Relaxed structures from a DFT study of Si at the Σ3 (112)[1-10] symmetric tilt grain boundary in fcc Cu

They can include metastable forms and reference structures, such as a clean host or a free molecule. Learned potentials proposed many of the starting structures, and made any amorphous part.

A periodic cell (231 Cu and 1 Si atoms), relaxed in r2SCAN with the first 20 atoms held:
232
Lattice="5.0567 6.1932 0 -5.0567 6.1932 0 0 0 42.5377" pbc="T T T"
Cu 0 0.061 0.922
Cu -1.264 4.151 0.874
Cu 1.264 4.15 0.874
Cu -2.528 6.254 0.922
Cu 0 6.254 0.922
Cu 2.528 6.254 0.922
Cu -1.264 10.344 0.874
Cu 1.264 10.344 0.874
Cu -2.529 3.63 40.982
Cu 0 3.63 40.982
Cu 2.529 3.63 40.982
Cu 0 9.823 40.982
Cu -3.793 5.758 41.424
Cu -1.264 5.758 41.424
Cu 1.264 5.758 41.424
Cu 3.793 5.758 41.424
Cu -1.264 1.926 42.401
Cu 1.264 1.926 42.401
Cu -1.264 8.119 42.401
Cu 1.264 8.119 42.401
Cu 0.001 2.326 2.025
Cu -2.527 8.519 2.025
Cu 0.001 8.519 2.025
Cu 2.53 8.519 2.025
Cu -3.791 6.572 2.956
Cu -1.263 6.572 2.956
Cu 1.265 6.572 2.956
Cu 3.794 6.572 2.956
Cu -2.526 4.487 3.243
Cu 0.003 4.487 3.243
Cu 2.531 4.487 3.243
Cu 0.002 10.68 3.243
Cu -1.262 2.52 4.211
Cu 1.266 2.52 4.211
Cu -1.262 8.713 4.211
Cu 1.266 8.713 4.211
Cu 0.001 0.465 5.029
Cu -2.528 6.658 5.03
Cu 0.001 6.658 5.029
Cu 2.529 6.658 5.029
Cu -1.264 4.594 5.56
Cu 1.264 4.594 5.56
Cu -1.264 10.787 5.56
Cu 1.264 10.787 5.56
Cu 0 2.556 6.398
Cu -2.529 8.749 6.398
Cu 0 8.749 6.398
Cu 2.528 8.749 6.398
Cu -3.794 6.677 7.158
Cu -1.266 6.677 7.158
Cu 1.263 6.677 7.157
Cu 3.791 6.677 7.157
Cu -2.532 4.615 7.804
Cu -0.003 4.615 7.804
Cu 2.525 4.615 7.804
Cu -0.004 10.809 7.804
Cu -1.268 2.56 8.584
Cu 1.261 2.56 8.584
Cu -1.268 8.753 8.584
Cu 1.261 8.753 8.584
Cu -0.005 0.491 9.32
Cu -2.533 6.685 9.322
Cu -0.004 6.684 9.321
Cu 2.524 6.685 9.321
Cu -1.27 4.623 10.014
Cu 1.258 4.623 10.014
Cu -1.27 10.816 10.014
Cu 1.258 10.816 10.014
Cu -0.006 2.561 10.772
Cu -2.535 8.755 10.772
Cu -0.006 8.755 10.772
Cu 2.522 8.755 10.772
Cu -3.8 6.69 11.499
Cu -1.271 6.69 11.499
Cu 1.257 6.69 11.501
Cu 3.785 6.69 11.501
Cu -2.537 4.625 12.208
Cu -0.009 4.625 12.208
Cu 2.52 4.626 12.21
Cu -0.008 10.819 12.209
Cu -1.272 2.564 12.967
Cu 1.255 2.563 12.966
Cu -1.272 8.757 12.966
Cu 1.256 8.757 12.967
Cu -0.009 0.5 13.682
Cu -2.538 6.694 13.678
Cu -0.01 6.693 13.682
Cu 2.519 6.695 13.683
Cu -1.276 4.629 14.396
Cu 1.253 4.629 14.395
Cu -1.274 10.822 14.394
Cu 1.255 10.822 14.396
Cu -0.01 2.567 15.17
Cu -2.539 8.759 15.168
Cu -0.011 8.76 15.17
Cu 2.518 8.763 15.172
Cu -3.805 6.701 15.86
Cu -1.276 6.701 15.86
Cu 1.253 6.704 15.859
Cu 3.78 6.704 15.858
Cu -2.542 4.634 16.577
Cu -0.015 4.627 16.573
Cu 2.516 4.637 16.566
Cu -0.011 10.82 16.573
Cu -1.279 2.568 17.393
Cu 1.25 2.563 17.387
Cu -1.278 8.757 17.389
Cu 1.253 8.761 17.393
Cu -0.025 0.498 18.023
Cu -2.543 6.702 18.025
Cu -0.003 6.691 18.022
Cu 2.514 6.703 18.027
Cu -1.278 4.627 18.747
Cu 1.255 4.612 18.743
Cu -1.28 10.807 18.745
Cu 1.252 10.82 18.747
Si -2.543 8.793 19.649
Cu -0.007 2.584 19.685
Cu -0.02 8.778 19.685
Cu 2.515 8.771 19.697
Cu 1.247 6.647 20.147
Cu 3.782 6.647 20.148
Cu -3.792 6.701 20.159
Cu -1.294 6.704 20.16
Cu 1.264 4.194 21.136
Cu -1.279 4.252 21.125
Cu -1.293 10.386 21.137
Cu 1.247 10.445 21.126
Cu -0.003 6.1 22.147
Cu -0.026 12.293 22.148
Cu -1.276 2.03 22.184
Cu -2.543 6.094 22.164
Cu 2.514 6.105 22.157
Cu 1.249 8.223 22.185
Cu 1.248 1.999 22.288
Cu -1.275 8.192 22.293
Cu -2.543 3.887 23.31
Cu -0.019 3.894 23.311
Cu 2.514 3.897 23.333
Cu -0.01 10.087 23.312
Cu -3.809 5.889 24.2
Cu -1.276 5.888 24.2
Cu 1.248 5.884 24.204
Cu 3.78 5.884 24.205
Cu -0.02 1.771 24.595
Cu -2.543 7.961 24.612
Cu -0.008 7.963 24.597
Cu 2.514 7.959 24.574
Cu -1.281 3.767 25.5
Cu 1.246 3.766 25.509
Cu -1.274 9.96 25.509
Cu 1.253 9.961 25.5
Cu -2.542 5.832 26.293
Cu -0.016 5.831 26.295
Cu 2.515 5.828 26.292
Cu -0.011 12.025 26.294
Cu -1.279 1.698 26.873
Cu 1.25 1.698 26.882
Cu -1.275 7.891 26.882
Cu 1.254 7.892 26.873
Cu -2.541 3.742 27.687
Cu -0.015 3.742 27.69
Cu 2.516 3.74 27.691
Cu -0.01 9.936 27.69
Cu -3.803 5.81 28.438
Cu -1.276 5.81 28.438
Cu 1.253 5.81 28.435
Cu 3.781 5.81 28.435
Cu -0.011 1.677 29.105
Cu -2.538 7.869 29.109
Cu -0.008 7.87 29.105
Cu 2.519 7.87 29.104
Cu -1.275 3.731 29.874
Cu 1.254 3.731 29.873
Cu -1.273 9.924 29.873
Cu 1.255 9.925 29.874
Cu -2.537 5.795 30.608
Cu -0.009 5.795 30.606
Cu 2.52 5.795 30.605
Cu -0.009 11.989 30.606
Cu -1.272 1.661 31.309
Cu 1.256 1.662 31.309
Cu -1.271 7.855 31.309
Cu 1.257 7.854 31.308
Cu -2.536 3.719 32.06
Cu -0.008 3.72 32.059
Cu 2.521 3.72 32.059
Cu -0.007 9.913 32.059
Cu -3.799 5.78 32.787
Cu -1.271 5.78 32.787
Cu 1.258 5.78 32.786
Cu 3.786 5.78 32.786
Cu -0.006 1.649 33.499
Cu -2.534 7.842 33.499
Cu -0.005 7.842 33.498
Cu 2.523 7.842 33.499
Cu -1.27 3.707 34.252
Cu 1.259 3.707 34.252
Cu -1.269 9.9 34.252
Cu 1.259 9.9 34.253
Cu -2.533 5.767 34.969
Cu -0.004 5.767 34.969
Cu 2.524 5.767 34.968
Cu -0.004 11.96 34.969
Cu -1.268 1.637 35.681
Cu 1.261 1.637 35.681
Cu -1.268 7.83 35.681
Cu 1.261 7.83 35.681
Cu -2.531 3.695 36.457
Cu -0.003 3.695 36.456
Cu 2.525 3.695 36.456
Cu -0.003 9.889 36.456
Cu -3.795 5.75 37.146
Cu -1.266 5.75 37.146
Cu 1.262 5.75 37.145
Cu 3.79 5.75 37.145
Cu -0.001 1.625 37.853
Cu -2.53 7.818 37.854
Cu -0.001 7.818 37.854
Cu 2.527 7.818 37.853
Cu -1.265 3.68 38.682
Cu 1.263 3.68 38.682
Cu -1.265 9.873 38.682
Cu 1.263 9.873 38.682
Cu -2.529 5.73 39.306
Cu 0 5.73 39.306
Cu 2.528 5.73 39.306
Cu -0.001 11.923 39.306
Cu -1.263 1.612 40.013
Cu 1.265 1.612 40.013
Cu -1.263 7.805 40.013
Cu 1.265 7.805 40.013

A periodic cell (232 Cu and 1 Si atoms), relaxed in r2SCAN with the first 20 atoms held:
233
Lattice="5.0567 6.1932 0 -5.0567 6.1932 0 0 0 42.5377" pbc="T T T"
Cu 0 0.061 0.922
Cu -1.264 4.151 0.874
Cu 1.264 4.15 0.874
Cu -2.528 6.254 0.922
Cu 0 6.254 0.922
Cu 2.528 6.254 0.922
Cu -1.264 10.344 0.874
Cu 1.264 10.344 0.874
Cu -2.529 3.63 40.982
Cu 0 3.63 40.982
Cu 2.529 3.63 40.982
Cu 0 9.823 40.982
Cu -3.793 5.758 41.424
Cu -1.264 5.758 41.424
Cu 1.264 5.758 41.424
Cu 3.793 5.758 41.424
Cu -1.264 1.926 42.401
Cu 1.264 1.926 42.401
Cu -1.264 8.119 42.401
Cu 1.264 8.119 42.401
Cu 0.001 2.326 2.011
Cu -2.527 8.52 2.012
Cu 0.001 8.52 2.011
Cu 2.53 8.519 2.011
Cu -3.791 6.579 2.945
Cu -1.263 6.579 2.943
Cu 1.266 6.579 2.943
Cu 3.794 6.579 2.944
Cu -2.526 4.495 3.212
Cu 0.003 4.496 3.211
Cu 2.531 4.495 3.212
Cu 0.003 10.689 3.21
Cu -1.261 2.535 4.181
Cu 1.266 2.535 4.181
Cu -1.262 8.728 4.181
Cu 1.267 8.728 4.181
Cu 0.001 0.486 5.004
Cu -2.526 6.68 5.002
Cu 0.002 6.68 5.001
Cu 2.53 6.68 5.002
Cu -1.263 4.616 5.513
Cu 1.265 4.616 5.513
Cu -1.263 10.809 5.514
Cu 1.264 10.809 5.513
Cu 0.001 2.582 6.355
Cu -2.528 8.775 6.353
Cu 0.001 8.775 6.354
Cu 2.53 8.775 6.353
Cu -3.792 6.703 7.114
Cu -1.264 6.703 7.113
Cu 1.263 6.703 7.113
Cu 3.791 6.703 7.114
Cu -2.53 4.643 7.745
Cu -0.002 4.643 7.748
Cu 2.526 4.643 7.745
Cu -0.002 10.836 7.749
Cu -1.266 2.589 8.526
Cu 1.262 2.589 8.526
Cu -1.267 8.782 8.523
Cu 1.264 8.782 8.523
Cu -0.003 0.52 9.26
Cu -2.53 6.713 9.26
Cu -0.003 6.713 9.261
Cu 2.524 6.713 9.261
Cu -3.794 4.652 9.946
Cu -1.268 4.653 9.948
Cu 1.26 4.653 9.948
Cu 3.786 4.652 9.946
Cu -0.004 2.594 10.7
Cu -2.532 8.786 10.697
Cu -0.004 8.785 10.689
Cu 2.524 8.786 10.697
Cu -3.795 6.721 11.421
Cu -1.267 6.72 11.426
Cu 1.257 6.72 11.426
Cu 3.785 6.721 11.421
Cu -2.532 4.658 12.136
Cu -0.006 4.66 12.138
Cu 2.52 4.658 12.135
Cu -0.006 10.852 12.122
Cu -1.275 2.597 12.871
Cu 1.262 2.598 12.871
Cu -1.263 8.789 12.865
Cu 1.25 8.79 12.865
Cu -0.007 0.533 13.582
Cu -2.53 6.724 13.592
Cu -0.007 6.726 13.605
Cu 2.516 6.723 13.592
Cu -3.806 4.664 14.303
Cu -1.271 4.663 14.326
Cu 1.256 4.663 14.327
Cu 3.791 4.664 14.303
Cu -0.008 2.6 15.031
Cu -2.51 8.794 15.031
Cu 2.494 8.794 15.031
Cu -0.008 8.794 15.065
Cu -3.799 6.73 15.748
Cu 3.781 6.731 15.747
Cu -1.271 6.732 15.784
Cu 1.252 6.732 15.784
Cu -2.561 4.675 16.484
Cu -0.009 4.665 16.519
Cu 2.542 4.676 16.483
Cu -0.009 10.855 16.493
Cu -1.328 2.61 17.149
Cu 1.307 2.61 17.149
Cu -1.26 8.791 17.268
Cu 1.239 8.792 17.271
Cu -0.012 0.52 17.905
Cu -2.55 6.742 17.943
Cu 2.526 6.743 17.941
Cu -0.012 6.74 17.969
Cu -1.323 4.703 18.662
Cu 1.304 4.703 18.664
Cu -1.262 10.817 18.693
Cu 1.241 10.82 18.697
Cu -0.009 2.712 19.112
Cu -2.538 8.782 19.486
Cu 2.515 8.78 19.491
Cu -0.012 8.763 19.559
Cu 3.757 6.64 20.076
Cu -3.793 6.654 20.079
Cu -1.281 6.687 20.124
Cu 1.248 6.686 20.123
Cu -1.322 4.082 21.088
Cu 1.286 4.07 21.091
Cu -1.266 10.289 21.113
Cu 1.228 10.294 21.114
Si -0.033 2.112 21.193
Cu -2.533 5.973 22.08
Cu -0.017 5.98 22.076
Cu 2.496 5.969 22.078
Cu -0.02 12.233 22.115
Cu -1.248 8.105 22.379
Cu 1.213 8.106 22.372
Cu 1.411 1.805 22.848
Cu -1.452 1.799 22.862
Cu -0.018 3.826 23.329
Cu -2.591 3.879 23.384
Cu 2.557 3.879 23.384
Cu -0.017 10.084 23.352
Cu -3.802 5.913 24.237
Cu -1.278 5.926 24.169
Cu 1.246 5.927 24.169
Cu 3.769 5.91 24.241
Cu -0.014 8.005 24.74
Cu -0.014 1.78 24.913
Cu -2.475 7.983 24.904
Cu 2.444 7.984 24.914
Cu -1.284 3.837 25.555
Cu 1.256 3.838 25.555
Cu -1.262 10.033 25.599
Cu 1.233 10.034 25.599
Cu -0.013 5.907 26.306
Cu -2.53 5.892 26.351
Cu 2.503 5.891 26.353
Cu -0.013 12.09 26.374
Cu 1.264 1.764 27.049
Cu -1.253 7.955 27.043
Cu 1.228 7.956 27.047
Cu -1.287 1.764 27.051
Cu -0.011 3.82 27.746
Cu -2.54 3.813 27.763
Cu 2.516 3.813 27.764
Cu -0.012 10.011 27.787
Cu -3.798 5.872 28.515
Cu -1.268 5.87 28.498
Cu 1.245 5.87 28.499
Cu 3.776 5.872 28.515
Cu -0.009 1.739 29.213
Cu -2.532 7.929 29.217
Cu -0.011 7.929 29.23
Cu 2.512 7.929 29.218
Cu -1.272 3.791 29.938
Cu 1.253 3.791 29.939
Cu 1.258 9.984 29.949
Cu -1.277 9.985 29.95
Cu -2.532 5.847 30.673
Cu -0.009 5.846 30.673
Cu 2.515 5.847 30.674
Cu -0.008 12.04 30.677
Cu -1.272 1.711 31.387
Cu 1.257 1.711 31.386
Cu -1.273 7.904 31.396
Cu 1.257 7.904 31.396
Cu -2.534 3.766 32.121
Cu -0.007 3.765 32.118
Cu 2.519 3.766 32.121
Cu -0.007 9.959 32.123
Cu -3.797 5.821 32.843
Cu -1.27 5.82 32.845
Cu 1.257 5.82 32.845
Cu 3.784 5.821 32.844
Cu -0.005 1.686 33.556
Cu -2.535 7.879 33.559
Cu -0.006 7.879 33.561
Cu 2.524 7.879 33.559
Cu -1.269 3.741 34.301
Cu 1.259 3.741 34.301
Cu -1.269 9.934 34.302
Cu 1.259 9.934 34.302
Cu -2.532 5.796 35.012
Cu -0.004 5.796 35.013
Cu 2.523 5.796 35.012
Cu -0.004 11.989 35.01
Cu -1.267 1.663 35.722
Cu 1.26 1.663 35.723
Cu -1.268 7.856 35.723
Cu 1.261 7.855 35.723
Cu -2.531 3.717 36.492
Cu -0.003 3.717 36.492
Cu 2.526 3.717 36.492
Cu -0.003 9.91 36.494
Cu -3.795 5.768 37.173
Cu -1.266 5.768 37.175
Cu 1.262 5.768 37.175
Cu 3.791 5.768 37.172
Cu -0.001 1.639 37.88
Cu -2.53 7.832 37.879
Cu -0.001 7.832 37.879
Cu 2.527 7.832 37.878
Cu -1.265 3.689 38.703
Cu 1.264 3.689 38.704
Cu -1.265 9.883 38.704
Cu 1.264 9.883 38.704
Cu -2.529 5.737 39.319
Cu 0 5.736 39.32
Cu 2.528 5.737 39.319
Cu 0 11.93 39.318
Cu -1.264 1.614 40.024
Cu 1.265 1.613 40.024
Cu -1.263 7.806 40.024
Cu 1.265 7.807 40.023

A slab (231 Cu and 1 Si atoms), relaxed in r2SCAN with the first 20 atoms held:
232
Lattice="5.0567 6.1932 0 -5.0567 6.1932 0 0 0 54.39" pbc="T T F"
Cu -2.526 3.67 26.237
Cu 0.003 3.67 26.237
Cu 2.531 3.67 26.237
Cu 0.003 9.863 26.237
Cu -3.79 5.796 26.675
Cu -1.262 5.796 26.675
Cu 1.267 5.796 26.675
Cu 3.795 5.796 26.675
Cu -1.262 1.969 27.656
Cu 1.267 1.969 27.656
Cu -1.262 8.162 27.656
Cu 1.267 8.162 27.656
Cu 0.003 0.103 28.703
Cu -1.262 4.193 28.675
Cu 1.267 4.193 28.675
Cu -2.526 6.297 28.703
Cu 0.003 6.297 28.703
Cu 2.531 6.297 28.703
Cu -1.262 10.386 28.675
Cu 1.267 10.386 28.675
Cu -1.277 3.766 6.466
Cu 1.252 3.766 6.466
Cu -1.277 9.959 6.466
Cu 1.252 9.959 6.466
Cu -2.541 5.793 7.094
Cu -0.013 5.793 7.094
Cu 2.516 5.793 7.094
Cu -0.013 11.987 7.094
Cu -1.278 1.644 7.75
Cu 1.251 1.644 7.75
Cu -1.278 7.837 7.75
Cu 1.251 7.837 7.75
Cu -2.542 3.696 8.55
Cu -0.013 3.696 8.55
Cu 2.515 3.696 8.55
Cu -0.013 9.889 8.55
Cu -3.806 5.796 9.263
Cu -1.277 5.796 9.263
Cu 1.251 5.796 9.263
Cu 3.78 5.796 9.263
Cu -0.012 1.66 9.982
Cu -2.54 7.853 9.982
Cu -0.012 7.853 9.982
Cu 2.516 7.853 9.982
Cu -1.275 3.729 10.721
Cu 1.253 3.729 10.721
Cu -1.275 9.923 10.721
Cu 1.253 9.923 10.721
Cu -2.538 5.794 11.451
Cu -0.01 5.794 11.451
Cu 2.519 5.794 11.451
Cu -0.01 11.987 11.451
Cu -1.274 1.664 12.176
Cu 1.255 1.664 12.176
Cu -1.273 7.857 12.176
Cu 1.255 7.857 12.176
Cu -2.538 3.727 12.91
Cu -0.009 3.728 12.91
Cu 2.519 3.727 12.91
Cu -0.009 9.921 12.91
Cu -3.801 5.792 13.642
Cu -1.273 5.792 13.642
Cu 1.256 5.792 13.642
Cu 3.784 5.792 13.642
Cu -0.007 1.662 14.369
Cu -2.536 7.855 14.369
Cu -0.007 7.855 14.369
Cu 2.521 7.855 14.369
Cu -1.271 3.725 15.1
Cu 1.258 3.725 15.1
Cu -1.27 9.918 15.1
Cu 1.258 9.918 15.1
Cu -2.534 5.788 15.831
Cu -0.006 5.788 15.831
Cu 2.523 5.788 15.831
Cu -0.006 11.982 15.831
Cu -1.269 1.659 16.558
Cu 1.259 1.659 16.558
Cu -1.269 7.853 16.558
Cu 1.259 7.853 16.558
Cu -2.533 3.722 17.294
Cu -0.005 3.722 17.294
Cu 2.524 3.722 17.294
Cu -0.005 9.916 17.294
Cu -3.796 5.784 18.021
Cu -1.268 5.784 18.022
Cu 1.261 5.784 18.021
Cu 3.789 5.784 18.021
Cu -0.002 1.656 18.744
Cu -2.531 7.85 18.744
Cu -0.002 7.85 18.744
Cu 2.526 7.85 18.744
Cu -1.266 3.719 19.494
Cu 1.262 3.72 19.494
Cu -1.266 9.913 19.494
Cu 1.262 9.913 19.494
Cu -2.53 5.781 20.21
Cu -0.002 5.781 20.21
Cu 2.527 5.781 20.209
Cu -0.001 11.974 20.209
Cu -1.265 1.653 20.928
Cu 1.263 1.654 20.928
Cu -1.265 7.847 20.927
Cu 1.263 7.847 20.928
Cu -2.529 3.715 21.701
Cu 0 3.715 21.701
Cu 2.528 3.715 21.701
Cu 0 9.908 21.701
Cu -3.792 5.773 22.391
Cu -1.263 5.773 22.391
Cu 1.265 5.773 22.391
Cu 3.793 5.772 22.391
Cu 0.002 1.651 23.104
Cu -2.527 7.844 23.104
Cu 0.002 7.844 23.104
Cu 2.53 7.844 23.104
Cu -1.262 3.71 23.931
Cu 1.266 3.71 23.931
Cu -1.262 9.903 23.93
Cu 1.266 9.903 23.931
Cu -2.526 5.762 24.555
Cu 0.003 5.762 24.555
Cu 2.531 5.762 24.555
Cu 0.003 11.955 24.555
Cu -1.26 1.648 25.265
Cu 1.268 1.648 25.266
Cu -1.26 7.841 25.266
Cu 1.268 7.841 25.266
Cu 0.004 2.363 29.819
Cu -2.524 8.556 29.82
Cu 0.004 8.556 29.82
Cu 2.532 8.556 29.819
Cu -3.789 6.603 30.742
Cu -1.26 6.603 30.741
Cu 1.268 6.603 30.742
Cu 3.797 6.603 30.742
Cu -2.523 4.519 31.046
Cu 0.005 4.519 31.046
Cu 2.534 4.519 31.046
Cu 0.005 10.712 31.045
Cu -1.26 2.548 32.005
Cu 1.269 2.548 32.007
Cu -1.259 8.741 32.008
Cu 1.269 8.741 32.007
Cu 0.004 0.49 32.82
Cu -2.525 6.684 32.82
Cu 0.004 6.684 32.82
Cu 2.532 6.684 32.82
Cu -1.261 4.62 33.363
Cu 1.268 4.621 33.362
Cu -1.261 10.814 33.363
Cu 1.267 10.813 33.362
Cu 0.002 2.582 34.195
Cu -2.526 8.775 34.196
Cu 0.003 8.775 34.196
Cu 2.532 8.775 34.195
Cu -3.791 6.704 34.951
Cu -1.262 6.703 34.952
Cu 1.266 6.704 34.952
Cu 3.795 6.703 34.951
Cu -2.529 4.642 35.605
Cu 0.001 4.642 35.605
Cu 2.529 4.642 35.606
Cu 0.001 10.835 35.606
Cu -1.264 2.586 36.384
Cu 1.263 2.587 36.381
Cu -1.264 8.779 36.381
Cu 1.266 8.78 36.382
Cu -0.002 0.518 37.117
Cu -2.53 6.711 37.12
Cu -0.001 6.711 37.119
Cu 2.527 6.711 37.117
Cu 3.79 4.65 37.819
Cu -3.796 4.651 37.819
Cu -1.267 4.65 37.817
Cu 1.263 4.651 37.819
Cu -0.002 2.588 38.572
Cu -2.531 8.783 38.568
Cu -0.002 8.784 38.568
Cu 2.526 8.782 38.572
Cu -3.798 6.717 39.299
Cu -1.267 6.718 39.299
Cu 1.264 6.718 39.3
Cu 3.79 6.716 39.298
Cu -2.533 4.654 40.016
Cu -0.003 4.654 40.016
Cu 2.526 4.654 40.022
Cu -0.005 10.847 40.022
Cu -1.269 2.593 40.758
Cu 1.26 2.594 40.758
Cu -1.269 8.79 40.757
Cu 1.259 8.787 40.759
Cu -0.011 0.529 41.485
Cu -2.538 6.723 41.477
Cu -0.002 6.722 41.477
Cu 2.527 6.722 41.485
Cu -3.8 4.66 42.215
Cu -1.271 4.657 42.207
Cu 1.259 4.659 42.215
Cu 3.787 4.663 42.225
Cu -0.008 2.596 42.95
Cu 2.523 8.788 42.949
Cu -2.536 8.788 42.951
Cu -0.005 8.787 42.952
Cu -1.272 6.72 43.643
Cu -3.809 6.722 43.667
Cu 1.265 6.723 43.668
Cu 3.785 6.734 43.693
Cu -2.532 4.65 44.406
Cu -0.011 4.651 44.406
Cu 2.52 4.658 44.416
Cu -0.007 10.851 44.416
Cu 1.25 2.597 45.137
Cu -1.273 8.794 45.136
Cu 1.26 8.79 45.138
Cu -1.273 2.623 45.154
Cu -2.532 6.693 45.802
Cu -0.017 6.693 45.803
Cu 0.001 0.504 45.863
Cu 2.507 6.696 45.863
Cu 1.26 4.628 46.629
Cu 3.782 4.658 46.649
Cu 1.247 10.821 46.629
Cu -1.276 4.69 46.727
Cu -0.008 2.586 47.309
Cu -2.533 8.803 47.315
Cu -0.02 8.803 47.314
Cu 2.513 8.779 47.309
Cu -3.728 6.742 47.942
Cu 1.177 6.745 47.942
Si -1.277 6.846 47.896
Cu 3.782 6.759 47.939
